Relaxed structures: P4/mmm TaRu(101) on Fm-3m ZrN(100)

3 cells of TaRu(101) on 4 of ZrN(100), with [10-1] along [001]; the film is strained by +0.8% and +0.4% in the plane and −0.5% along its normal. The learned potential PET-MAD placed the film on the substrate, for up to three pairs of terminations. DFT then relaxed up to 6 Å on each side of the interface, with the rest of the substrate held and the rest of the film rigid, and the same atoms of each slab alone.

The interface (24 N, 18 Ru, 18 Ta and 24 Zr atoms), relaxed in r2SCAN+rVV10:
84
Lattice="3.2387 3.2387 0 -6.4773 6.4773 0 0 0 38.4" pbc="T T F"
N -3.234 3.24 6.555
N 0.004 3.24 6.555
N -6.473 6.478 6.555
N -3.234 6.478 6.555
Zr -1.618 1.62 6.759
Zr 1.621 1.62 6.759
Zr -4.856 4.858 6.759
Zr -1.618 4.858 6.759
N -1.617 1.619 8.91
Zr -0.001 3.237 8.943
Zr 3.238 3.237 8.943
N -4.856 4.857 8.91
N -1.617 4.857 8.91
Zr -3.239 6.476 8.943
Zr 0 6.476 8.943
N -4.856 8.096 8.91
N 0 0 11.22
Zr -1.619 1.619 11.22
Zr 1.619 1.619 11.22
N -3.239 3.239 11.22
N 0 3.239 11.22
Zr -4.858 4.858 11.22
Zr -1.619 4.858 11.22
N -3.239 6.477 11.22
Zr 0 0 13.51
N -1.619 1.619 13.51
N 1.619 1.619 13.51
Zr -3.239 3.239 13.51
Zr 0 3.239 13.51
N -4.858 4.858 13.51
N -1.619 4.858 13.51
Zr -3.239 6.477 13.51
Zr -1.618 1.621 15.766
N 0 3.238 15.828
Zr -1.621 4.86 15.815
Zr -4.856 8.096 15.816
Zr -1.62 8.096 15.785
N -3.241 3.241 15.879
N -6.475 6.476 15.879
N -3.238 6.478 15.896
N -1.62 8.096 17.908
N 1.618 4.857 18.005
N 1.59 1.652 18.144
Zr 0.002 3.241 18.057
N -1.587 4.829 18.144
Zr -3.252 3.253 18.217
Zr -6.463 6.465 18.217
Zr -3.241 6.476 18.276
Ru -1.619 1.62 20.284
Ta 1.257 1.983 20.373
Ta -1.256 4.496 20.373
Ru -3.823 3.826 20.826
Ru -5.891 5.894 20.826
Ta -3.23 6.487 21.14
Ru 0.01 3.25 22.497
Ta -0.556 0.647 22.784
Ta -2.593 2.683 22.784
Ru -2.048 5.325 22.921
Ru -4.392 7.668 22.921
Ta -4.795 4.923 23.114
Ta 1.469 2.581 25.039
Ta -0.659 4.709 25.04
Ta -2.867 6.851 25.103
Ru -1.184 2.056 25.247
Ru -3.347 4.169 25.291
Ru -5.549 6.37 25.291
Ta -0.098 0.983 27.383
Ta -2.257 3.142 27.383
Ru 0.442 3.682 27.383
Ta -4.416 5.301 27.383
Ru -1.717 5.841 27.383
Ru -3.877 8 27.383
Ru -1.135 2.105 29.637
Ru -3.294 4.264 29.637
Ru -5.453 6.423 29.637
Ta 1.56 2.64 29.655
Ta -0.599 4.799 29.655
Ta -2.758 6.958 29.655
Ru 0.485 3.73 31.683
Ru -1.674 5.889 31.683
Ru -3.833 8.048 31.683
Ta -0.059 1.02 31.886
Ta -2.218 3.179 31.886
Ta -4.377 5.338 31.886

The strained slab of P4/mmm TaRu(101) alone (18 Ru and 18 Ta atoms), relaxed in r2SCAN+rVV10:
36
Lattice="3.2387 3.2387 0 -6.4773 6.4773 0 0 0 25.6" pbc="T T F"
Ta 1.138 2.222 7.176
Ta -1.021 4.38 7.176
Ta -3.181 6.54 7.177
Ru -1.58 1.66 7.373
Ru -3.739 3.819 7.373
Ru -5.898 5.978 7.373
Ru 0.032 3.274 9.322
Ru -2.127 5.433 9.323
Ru -4.286 7.592 9.323
Ta -0.469 0.613 9.451
Ta -2.628 2.772 9.451
Ta -4.787 4.931 9.451
Ta 1.471 2.553 11.628
Ta -0.688 4.712 11.628
Ta -2.847 6.871 11.628
Ru -1.187 2.051 11.826
Ru -3.346 4.21 11.826
Ru -5.505 6.369 11.826
Ta -0.077 1.005 13.94
Ta -2.236 3.164 13.94
Ru 0.463 3.703 13.94
Ta -4.395 5.323 13.94
Ru -1.696 5.863 13.94
Ru -3.855 8.022 13.94
Ru -1.114 2.127 16.193
Ta 1.581 2.662 16.212
Ru -3.273 4.286 16.193
Ta -0.578 4.821 16.212
Ru -5.432 6.445 16.193
Ta -2.737 6.98 16.212
Ru 0.507 3.752 18.24
Ru -1.652 5.911 18.24
Ru -3.812 8.07 18.24
Ta -0.038 1.041 18.443
Ta -2.197 3.2 18.443
Ta -4.356 5.359 18.443
